Relaxed structures from a DFT study of an O vacancy in amorphous InGaZnO4 of low density (4.75 g/cm³)

They can include metastable forms and reference structures, such as a clean host or a free molecule. Learned potentials proposed many of the starting structures, and made any amorphous part.

A periodic cell (Ga24In24O95Zn24), relaxed in r2SCAN:
167
Lattice="13.7357 0 0 0 13.7357 0 0 0 13.7357" pbc="T T T"
O 13.105 3.287 0.023
O 12.284 10.008 0.042
Ga 9.723 1.884 0.135
O 9.217 9.585 0.114
Ga 9.351 5.105 0.172
O 7.893 1.309 0.295
O 6.597 7.474 0.329
Ga 13.142 11.629 0.255
O 9.162 12.519 0.345
Zn 2.671 9.45 0.443
Ga 6.247 5.683 0.452
In 1.445 3.624 0.716
O 10.235 3.57 0.804
Zn 5.169 8.541 0.777
O 6.435 11.929 0.815
O 11.972 12.868 0.92
Zn 8.328 8.08 0.998
O 1.051 11.477 1.049
In 4.258 1.938 1.079
Zn 2.047 13.221 1.229
O 1.002 8.784 1.401
O 4.021 13.549 1.417
Ga 12.06 3.929 1.465
O 2.182 5.72 1.488
O 9.159 6.392 1.461
In 8.366 10.982 1.514
O 0.634 0.805 1.6
O 11.819 5.729 1.829
In 0.209 6.466 1.813
O 4.16 9.734 1.815
O 9.896 1.084 2.023
O 2.849 3.049 2.148
Zn 7.825 0.974 2.278
O 0.175 4.226 2.32
O 6.159 5.346 2.292
Ga 10.716 13.212 2.276
O 7.777 9.278 2.506
Zn 5.488 12.489 2.541
O 5.447 2.444 2.762
O 8.163 2.829 2.874
Zn 3.344 4.664 2.868
Ga 10.339 6.114 2.862
In 0.943 10.368 2.94
O 9.802 11.736 2.896
O 11.742 2.868 2.973
Ga 6.644 3.766 3.101
Zn 0.108 0.017 3.346
Ga 9.925 2.78 3.401
O 6.724 13.673 3.373
Ga 4.161 9.817 3.639
O 12.742 10.072 3.615
O 1.439 12.364 3.604
O 0.156 7.063 3.743
O 11.975 13.15 3.693
O 10.541 7.611 3.882
O 9.783 4.709 3.973
In 5.865 6.613 4.009
Zn 12.402 8.26 4.041
Zn 8.723 8.652 4.018
O 4.535 11.57 3.981
In 13.483 3.232 4.069
O 3.934 5.818 4.131
Zn 5.501 1.109 4.256
O 2.356 9.529 4.362
In 11.144 11.132 4.373
O 7.815 6.962 4.531
O 4.798 8.341 4.489
Zn 2.985 7.421 4.629
O 13.649 1.346 4.947
O 10.061 1.691 4.9
O 6.692 4.551 4.869
O 3.693 0.691 4.969
In 2.958 12.505 5.003
Zn 11.668 0.626 5.154
Ga 8.52 5.321 5.218
O 9.776 9.689 5.371
Ga 0.095 6.433 5.524
O 13.559 4.595 5.568
O 1.756 7.03 6.003
O 12.509 7.635 5.998
O 5.632 1.972 6.086
In 10.496 7.84 6.239
O 11.217 11.876 6.263
Zn 2.094 9.599 6.415
Ga 6.558 3.49 6.451
Ga 3.795 1.604 6.567
O 8.418 3.704 6.607
O 9.384 6.175 6.631
O 2.498 11.466 6.714
Zn 0.375 0.912 6.832
In 9.755 2.131 6.868
O 11.468 0.803 7.131
Zn 10.032 10.632 7.191
O 2.377 0.585 7.432
Zn 13.199 4.02 7.391
O 11.216 3.588 7.621
O 3.362 2.988 7.673
O 13.606 12.92 7.651
Ga 11.778 12.798 7.794
O 6.053 4.276 8.004
In 2.21 6.704 8.049
O 10.074 8.914 8.03
O 0.221 5.656 8.12
O 1.966 8.782 8.093
O 0.057 2.326 8.247
In 9.753 4.971 8.247
In 1.747 12.448 8.427
In 4.033 4.781 8.64
O 10.385 11.855 8.702
O 9.535 1.655 8.923
In 11.739 1.953 9.058
In 2.064 2.109 9.113
O 11.037 6.268 9.296
Ga 12.892 6.262 9.452
Ga 6.741 3.844 9.694
O 13.003 8.117 9.66
In 10.937 8.36 9.741
O 8.474 4.484 9.801
O 11.802 13.677 9.893
In 1.144 8.99 10.039
O 1.592 11.061 9.965
O 1.52 0.182 10.092
O 6.827 2.034 10.237
O 2.306 4.022 10.165
O 1.893 7.021 10.231
Ga 10.295 12.579 10.357
Ga 8.604 1.512 10.486
O 5.173 4.45 10.464
O 11.519 3.241 10.606
O 3.563 1.739 10.767
Zn 13.459 13.705 10.814
Ga 1.44 5.449 10.998
O 13.305 5.389 11.105
O 8.853 13.499 11.122
Zn 5.353 1.161 11.235
Zn 9.888 4.112 11.175
Zn 12.931 3.44 11.8
O 10.985 8.34 11.769
O 10.72 11.423 11.763
Ga 2.171 1.078 11.885
O 0.298 1.631 11.892
In 3.881 3.682 11.938
O 8.947 2.561 12.024
In 1.737 11.52 11.987
O 5.798 13.202 12.009
O 0.914 9.523 12.145
O 10.332 5.493 12.431
Zn 11.87 6.57 12.42
O 13.592 12.598 12.467
O 2.135 5.029 12.656
Ga 10.655 9.83 12.784
O 2.588 13.29 12.83
O 3.443 10.711 12.908
O 11.128 1.05 13.009
O 5.336 2.334 12.974
Zn 7.171 2.855 12.975
Zn 10.719 12.896 13.036
In 7.575 13.194 13.008
O 2.651 2.357 13.26
In 4.556 12.314 13.436
O 7.601 4.654 13.505
O 3.608 7.879 13.516
Ga 13.72 8.805 13.539
O 4.633 5.069 13.556
O 13.307 7.041 13.577
In 13.089 0.998 13.727
Ga 3.156 6.19 13.725

A periodic cell (Ga24In24O95Zn24), relaxed in HSE06:
167
Lattice="13.7357 0 0 0 13.7357 0 0 0 13.7357" pbc="T T T"
In 13.077 1.009 0.002
O 13.11 3.286 0.033
O 12.299 10.02 0.022
O 9.236 9.592 0.09
Ga 9.719 1.874 0.151
Ga 9.351 5.096 0.172
O 7.896 1.297 0.289
O 6.613 7.464 0.3
Ga 13.16 11.633 0.263
O 9.149 12.509 0.324
Ga 6.255 5.683 0.458
Zn 2.69 9.448 0.482
In 1.446 3.61 0.72
Zn 5.175 8.53 0.73
O 10.237 3.563 0.795
O 6.438 11.924 0.8
O 11.972 12.865 0.906
Zn 8.34 8.082 0.969
In 4.269 1.947 1.073
O 1.04 11.509 1.109
Zn 2.047 13.251 1.128
O 9.18 6.396 1.445
O 1.008 8.823 1.409
O 4.026 13.563 1.377
Ga 12.052 3.915 1.468
O 2.148 5.704 1.453
In 8.388 10.974 1.492
O 0.624 0.789 1.591
O 11.819 5.707 1.845
In 0.189 6.443 1.811
O 4.185 9.682 1.837
O 9.894 1.07 2.022
O 2.861 3.052 2.128
Zn 7.831 0.975 2.287
O 0.176 4.198 2.328
O 6.184 5.364 2.303
Ga 10.728 13.21 2.272
O 7.808 9.283 2.483
Zn 5.493 12.484 2.531
O 5.45 2.459 2.756
O 8.163 2.833 2.873
Zn 3.327 4.676 2.85
Ga 10.334 6.114 2.86
O 9.816 11.73 2.878
O 11.719 2.881 2.985
In 0.934 10.381 2.977
Ga 6.648 3.775 3.103
Zn 0.126 0.001 3.357
Ga 9.91 2.801 3.428
O 6.708 13.681 3.368
O 12.731 10.073 3.628
O 0.127 7.053 3.725
Ga 4.165 9.798 3.653
O 1.393 12.329 3.727
O 11.971 13.155 3.69
O 10.525 7.605 3.882
O 9.759 4.723 3.976
In 5.859 6.606 4.03
Zn 12.384 8.259 4.037
Zn 8.705 8.649 4.022
O 4.524 11.558 3.967
In 13.454 3.236 4.077
O 3.939 5.823 4.11
Zn 5.499 1.123 4.263
O 2.363 9.528 4.384
In 11.138 11.136 4.368
O 4.803 8.334 4.522
O 7.793 6.967 4.567
Zn 2.995 7.413 4.667
O 13.638 1.361 4.943
O 10.051 1.711 4.92
O 6.693 4.548 4.874
O 3.702 0.678 4.995
In 2.98 12.498 5.015
Zn 11.656 0.64 5.142
Ga 8.513 5.331 5.235
O 9.775 9.685 5.37
Ga 0.079 6.425 5.504
O 13.515 4.593 5.564
O 1.749 6.95 5.996
O 12.493 7.621 5.986
O 5.635 1.975 6.1
In 10.493 7.849 6.238
O 11.202 11.876 6.249
Zn 2.134 9.65 6.444
Ga 6.559 3.493 6.457
Ga 3.801 1.602 6.581
O 8.415 3.708 6.609
O 9.397 6.18 6.639
Zn 0.364 0.914 6.837
O 2.554 11.5 6.754
In 9.754 2.144 6.882
O 11.468 0.807 7.131
Zn 10.01 10.641 7.188
O 2.373 0.6 7.445
Zn 13.188 4.025 7.398
O 11.198 3.591 7.641
O 13.606 12.909 7.648
O 3.369 2.987 7.681
Ga 11.777 12.798 7.768
O 6.051 4.283 8.005
In 2.202 6.688 8.039
O 10.09 8.918 8.027
O 0.22 5.644 8.146
O 1.964 8.761 8.076
O 0.047 2.327 8.249
In 9.759 4.99 8.256
In 1.746 12.47 8.437
In 4.035 4.782 8.639
O 10.392 11.871 8.69
O 9.532 1.646 8.918
In 11.732 1.948 9.061
In 2.058 2.118 9.104
O 11.049 6.274 9.298
Ga 12.903 6.27 9.467
Ga 6.741 3.854 9.69
O 13.007 8.127 9.657
In 10.948 8.356 9.726
O 8.478 4.488 9.79
O 11.802 13.69 9.905
In 1.152 8.987 10.022
O 1.623 11.056 9.955
O 1.508 0.2 10.085
O 6.827 2.041 10.223
O 2.297 4.009 10.157
O 1.882 7.022 10.216
Ga 10.297 12.589 10.343
Ga 8.597 1.507 10.476
O 5.168 4.444 10.464
O 11.525 3.231 10.605
O 3.554 1.742 10.768
Zn 13.457 13.69 10.835
Ga 1.451 5.446 10.979
O 13.319 5.394 11.114
O 8.849 13.496 11.107
Zn 5.349 1.163 11.216
Zn 9.89 4.101 11.178
O 10.979 8.354 11.744
O 10.724 11.436 11.748
Zn 12.932 3.442 11.803
Ga 2.164 1.08 11.877
O 0.291 1.613 11.919
In 3.881 3.677 11.936
O 8.94 2.55 12.014
In 1.755 11.493 11.973
O 5.808 13.205 12.001
O 0.923 9.513 12.133
O 10.335 5.485 12.437
Zn 11.853 6.596 12.43
O 13.627 12.559 12.462
O 2.164 5.025 12.627
Ga 10.671 9.843 12.763
O 2.595 13.281 12.797
O 3.442 10.727 12.942
O 11.128 1.051 13.028
O 5.331 2.338 12.972
Zn 7.173 2.849 12.979
Zn 10.715 12.895 13.037
In 7.576 13.192 12.998
O 2.645 2.358 13.257
In 4.572 12.322 13.419
O 7.603 4.644 13.522
O 3.597 7.871 13.513
Ga 0.002 8.818 13.547
O 4.638 5.071 13.572
O 13.281 7.067 13.61
Ga 3.156 6.181 13.71

A periodic cell (Ga24In24O95Zn24), relaxed in r2SCAN:
167
Lattice="13.7357 0 0 0 13.7357 0 0 0 13.7357" pbc="T T T"
Ga 9.689 1.847 0.07
Ga 9.217 5.117 0.128
Ga 3.023 5.949 0.126
O 3.493 7.656 0.126
O 13.099 3.235 0.15
O 4.571 4.886 0.215
O 9.163 9.615 0.156
Ga 13.12 11.684 0.172
O 7.878 1.267 0.27
O 9.134 12.489 0.297
O 6.536 7.456 0.38
Zn 2.653 9.372 0.439
Ga 6.183 5.672 0.573
O 10.09 3.566 0.737
O 6.423 11.893 0.804
Zn 5.096 8.451 0.937
O 11.983 12.92 0.882
Zn 8.273 8.097 1.021
O 1.03 11.506 0.955
In 4.297 1.877 1.112
O 1.677 5.319 1.225
In 1.301 3.161 1.257
Ga 11.834 3.822 1.347
O 0.889 8.799 1.286
O 9.273 6.457 1.37
Zn 2.071 13.208 1.424
O 0.654 0.89 1.516
In 8.351 11.012 1.548
O 4.052 13.496 1.452
In 0.12 6.623 1.574
O 11.92 5.593 1.803
O 4.069 9.674 1.896
O 9.947 1.085 1.952
Zn 7.941 0.905 2.255
Ga 10.788 13.25 2.284
O 6.462 5.423 2.39
O 2.894 2.647 2.466
O 7.737 9.3 2.527
Zn 5.496 12.366 2.574
Ga 10.423 6.133 2.793
In 0.915 10.476 2.834
O 5.427 2.654 2.897
O 8.228 2.752 2.897
O 9.815 11.804 2.896
O 11.772 2.933 2.956
Ga 6.824 3.808 3.173
O 6.706 13.684 3.263
Zn 0.156 0.194 3.375
Zn 3.822 3.909 3.402
O 1.542 12.548 3.398
Ga 9.978 2.831 3.454
O 13.67 7.045 3.52
O 12.719 10.191 3.49
Ga 4.034 9.657 3.73
O 12.022 13.222 3.701
O 10.531 7.652 3.784
In 0.015 3.34 3.891
O 9.778 4.765 3.909
Zn 12.361 8.393 3.918
Zn 8.737 8.704 4.011
O 4.627 11.404 4.012
In 5.932 6.611 4.059
Zn 5.598 1.101 4.263
O 4.23 5.39 4.344
O 2.245 9.897 4.348
In 11.163 11.22 4.383
O 7.847 7.053 4.64
O 4.609 8.125 4.561
O 10.084 1.717 4.915
O 6.881 4.555 4.934
In 3.007 12.389 4.912
O 3.831 0.57 4.98
O 13.677 1.417 4.971
Zn 11.77 0.795 5.133
Ga 8.602 5.407 5.221
Ga 0.012 6.476 5.282
O 9.805 9.74 5.339
O 13.472 4.663 5.479
Zn 3.404 6.679 5.476
O 1.608 7.198 5.805
O 12.527 7.756 5.856
O 5.733 1.97 6.064
In 10.535 7.889 6.178
Zn 1.831 9.678 6.264
O 11.396 11.77 6.311
Ga 3.876 1.529 6.541
Ga 6.66 3.475 6.487
O 9.526 6.169 6.621
O 8.505 3.693 6.717
O 2.49 11.496 6.683
Zn 0.422 0.945 6.817
In 9.796 2.096 6.912
O 11.487 0.807 7.126
Zn 10.099 10.639 7.205
Zn 13.177 4.053 7.292
O 2.42 0.607 7.423
O 3.641 6.279 7.423
O 3.473 2.95 7.585
O 11.238 3.578 7.663
O 13.652 12.993 7.714
Ga 11.83 12.824 7.787
In 1.731 6.948 7.908
O 1.375 9.005 7.939
O 6.136 4.257 8.036
O 10.085 8.903 7.991
O 0.008 5.717 8.125
O 0.081 2.38 8.208
In 9.75 4.943 8.251
In 1.809 12.48 8.402
In 4.128 4.693 8.594
O 10.381 11.928 8.669
O 9.582 1.651 8.978
In 2.094 2.171 9.046
In 11.803 2.002 9.095
O 10.961 6.199 9.453
Ga 12.813 6.162 9.62
Ga 6.777 3.86 9.748
O 2.326 4.237 9.661
In 10.875 8.316 9.718
O 8.507 4.463 9.836
O 12.92 8.031 9.902
O 11.842 13.716 9.9
O 1.94 7.184 10.018
In 1.013 9.108 10.001
O 1.657 11.135 9.977
O 1.614 0.274 10.077
O 6.803 2.038 10.278
Ga 10.299 12.659 10.319
Ga 8.586 1.522 10.492
O 5.223 4.503 10.507
Zn 13.553 0.028 10.722
O 11.628 3.261 10.686
O 3.543 1.945 10.846
Ga 1.638 5.551 10.765
O 13.564 5.289 11.086
O 8.825 13.51 11.111
Zn 5.304 1.152 11.24
Zn 9.967 4.083 11.15
O 10.665 8.452 11.729
O 10.702 11.495 11.72
Zn 13.115 3.522 11.839
O 0.354 1.712 11.883
Ga 2.206 1.192 11.969
O 8.939 2.576 12.024
In 1.781 11.59 11.996
O 5.753 13.185 11.991
In 4.036 3.722 12.079
O 0.875 9.622 12.084
O 2.55 5.169 12.267
O 10.21 5.507 12.408
O 13.611 12.7 12.428
Zn 11.47 6.839 12.536
Ga 10.52 9.954 12.756
O 2.669 13.342 12.79
O 11.111 1.068 12.936
O 5.358 2.269 13.024
Zn 7.179 2.832 12.977
O 3.418 10.673 12.955
Zn 10.677 12.936 13.018
In 7.54 13.154 12.973
O 2.638 2.434 13.433
O 13.05 7.207 13.442
Ga 13.622 8.918 13.418
O 7.484 4.655 13.505
In 4.541 12.29 13.456
In 13.075 0.967 13.629
O 12.197 10.107 13.685

A periodic cell (Ga24In24O95Zn24), relaxed in HSE06:
167
Lattice="13.7357 0 0 0 13.7357 0 0 0 13.7357" pbc="T T T"
Ga 9.698 1.831 0.077
Ga 9.212 5.102 0.132
Ga 3.01 5.958 0.09
O 3.46 7.668 0.056
O 9.177 9.608 0.129
O 13.1 3.225 0.168
O 4.564 4.915 0.201
Ga 13.151 11.679 0.17
O 7.888 1.246 0.263
O 9.129 12.459 0.258
O 6.533 7.444 0.368
Zn 2.635 9.382 0.445
Ga 6.183 5.667 0.578
O 10.098 3.557 0.717
O 6.424 11.892 0.791
Zn 5.063 8.436 0.863
O 12 12.905 0.872
Zn 8.27 8.096 0.997
O 1.028 11.499 1.01
In 4.282 1.876 1.114
O 1.656 5.341 1.185
In 1.299 3.181 1.29
O 0.868 8.801 1.284
Ga 11.828 3.816 1.352
O 9.265 6.446 1.367
O 4.045 13.502 1.432
O 0.654 0.872 1.531
In 8.368 10.999 1.517
Zn 2.071 13.19 1.486
In 0.104 6.627 1.564
O 11.908 5.587 1.801
O 9.949 1.05 1.929
O 4.052 9.618 1.899
Zn 7.96 0.91 2.262
Ga 10.803 13.234 2.269
O 6.434 5.42 2.401
O 2.912 2.668 2.46
O 7.764 9.308 2.505
Zn 5.517 12.366 2.566
Ga 10.418 6.14 2.786
O 5.444 2.648 2.904
O 8.248 2.771 2.881
In 0.904 10.47 2.868
O 9.832 11.782 2.865
O 11.739 2.948 2.968
Ga 6.833 3.809 3.177
O 6.719 13.684 3.266
Zn 0.151 0.183 3.397
Zn 3.856 3.901 3.42
O 1.547 12.542 3.444
Ga 9.967 2.88 3.506
O 13.651 7.027 3.509
O 12.724 10.183 3.543
Ga 4.026 9.641 3.724
O 12.011 13.215 3.698
O 10.515 7.653 3.778
In 13.724 3.33 3.885
O 9.769 4.795 3.929
Zn 12.349 8.375 3.929
Zn 8.721 8.705 4.013
O 4.618 11.391 3.989
In 5.921 6.606 4.069
Zn 5.627 1.096 4.287
O 4.254 5.374 4.382
O 2.244 9.888 4.36
In 11.147 11.213 4.374
O 4.611 8.118 4.564
O 7.817 7.061 4.655
O 10.065 1.742 4.941
O 6.904 4.539 4.94
In 3.038 12.391 4.92
O 3.862 0.556 5.006
O 13.651 1.421 4.968
Zn 11.74 0.789 5.126
Ga 8.591 5.435 5.235
Ga 13.734 6.448 5.268
O 9.802 9.731 5.34
O 13.447 4.639 5.468
Zn 3.417 6.667 5.504
O 1.6 7.11 5.808
O 12.504 7.714 5.852
O 5.751 1.966 6.088
In 10.529 7.898 6.189
Zn 1.86 9.732 6.295
O 11.314 11.823 6.28
Ga 6.673 3.475 6.5
Ga 3.891 1.519 6.559
O 9.509 6.191 6.637
O 8.509 3.696 6.744
O 2.528 11.53 6.7
Zn 0.401 0.953 6.821
In 9.801 2.111 6.935
O 11.491 0.825 7.131
Zn 10.059 10.662 7.2
Zn 13.167 4.061 7.297
O 2.41 0.622 7.41
O 3.647 6.286 7.456
O 3.499 2.933 7.61
O 11.226 3.589 7.689
O 13.642 12.963 7.669
Ga 11.821 12.832 7.762
In 1.729 6.94 7.901
O 1.389 8.99 7.932
O 6.136 4.261 8.04
O 10.104 8.923 7.989
O 0.012 5.717 8.133
O 0.072 2.383 8.214
In 9.751 4.963 8.257
In 1.795 12.507 8.399
In 4.134 4.688 8.597
O 10.398 11.939 8.668
O 9.583 1.643 8.981
In 2.089 2.174 9.038
In 11.799 2.007 9.104
O 10.975 6.218 9.439
O 2.326 4.235 9.632
Ga 12.825 6.175 9.624
Ga 6.782 3.868 9.746
In 10.891 8.322 9.701
O 8.513 4.467 9.831
O 11.853 -0.001 9.905
O 12.927 8.046 9.889
O 1.597 0.289 10.035
O 1.926 7.18 10.007
In 1.026 9.106 9.991
O 1.668 11.132 9.954
O 6.804 2.046 10.275
Ga 10.311 12.675 10.311
Ga 8.581 1.516 10.489
O 5.226 4.498 10.506
Zn 13.56 0.029 10.747
O 11.629 3.254 10.695
Ga 1.645 5.54 10.743
O 3.531 1.959 10.863
O 13.577 5.282 11.073
O 8.827 13.506 11.097
Zn 5.297 1.157 11.232
Zn 9.964 4.075 11.163
O 10.66 8.476 11.697
O 10.718 11.511 11.706
Zn 13.112 3.52 11.849
O 0.365 1.699 11.908
Ga 2.213 1.211 11.997
O 8.938 2.56 12.021
In 1.811 11.585 11.962
O 5.766 13.192 11.988
In 4.053 3.726 12.085
O 0.885 9.624 12.076
O 2.563 5.155 12.238
O 10.189 5.513 12.412
O 13.659 12.684 12.436
Zn 11.421 6.872 12.546
Ga 10.529 9.971 12.733
O 2.706 13.336 12.722
O 11.132 1.064 12.954
O 5.349 2.275 13.04
Zn 7.184 2.814 12.993
O 3.42 10.693 12.968
Zn 10.69 12.935 13.022
In 7.545 13.147 12.961
Ga 13.623 8.918 13.405
In 4.545 12.308 13.438
O 2.631 2.438 13.459
O 7.479 4.636 13.532
O 13.013 7.223 13.453
In 13.089 0.969 13.649
O 12.21 10.119 13.657
